Relaxed structures from a DFT study of the gas-phase addition MoO2I2 + BH3 → MoH(O)(BH2O)I2

They can include metastable forms and fragments. Learned potentials proposed many of the starting structures.

A free molecule (1 B, 3 H, 2 I, 1 Mo and 2 O atoms, singlet), relaxed in ωB97X-D3(BJ):
9
pbc="F F F"
Mo -1.01 -0.346 0.406
B 1.483 1.088 -0.902
H 1.74 1.197 -2.068
H 2.235 1.397 -0.019
O 0.269 0.6 -0.56
H -1.02 -1.876 1.048
I -1.88 -2.006 -1.398
I 0.53 -0.473 2.521
O -2.347 0.419 0.972

An intermediate (1 B, 3 H, 2 I, 1 Mo and 2 O atoms, singlet), relaxed in ωB97X-D3(BJ):
9
pbc="F F F"
Mo -0.62 -0.708 -0.18
I -1.701 0.799 -2.046
I -2.815 -1.036 1.113
O -0.249 -2.075 -1.005
O 0.627 -0.544 1.122
B 1.19 0.673 0.549
H 2.31 0.571 0.131
H 0.491 0.607 -0.676
H 0.768 1.712 0.991

An intermediate (1 B, 3 H, 2 I, 1 Mo and 2 O atoms, singlet), relaxed in ωB97X-D3(BJ):
9
pbc="F F F"
Mo -1.026 -0.04 0.469
I -0.078 -0.685 2.753
I -1.733 -2.006 -1.005
O -0.146 1.21 -0.358
O -2.466 0.676 0.848
B 1.186 0.392 -0.662
H 0.901 -0.724 -0.143
H 1.279 0.271 -1.855
H 2.082 0.906 -0.046
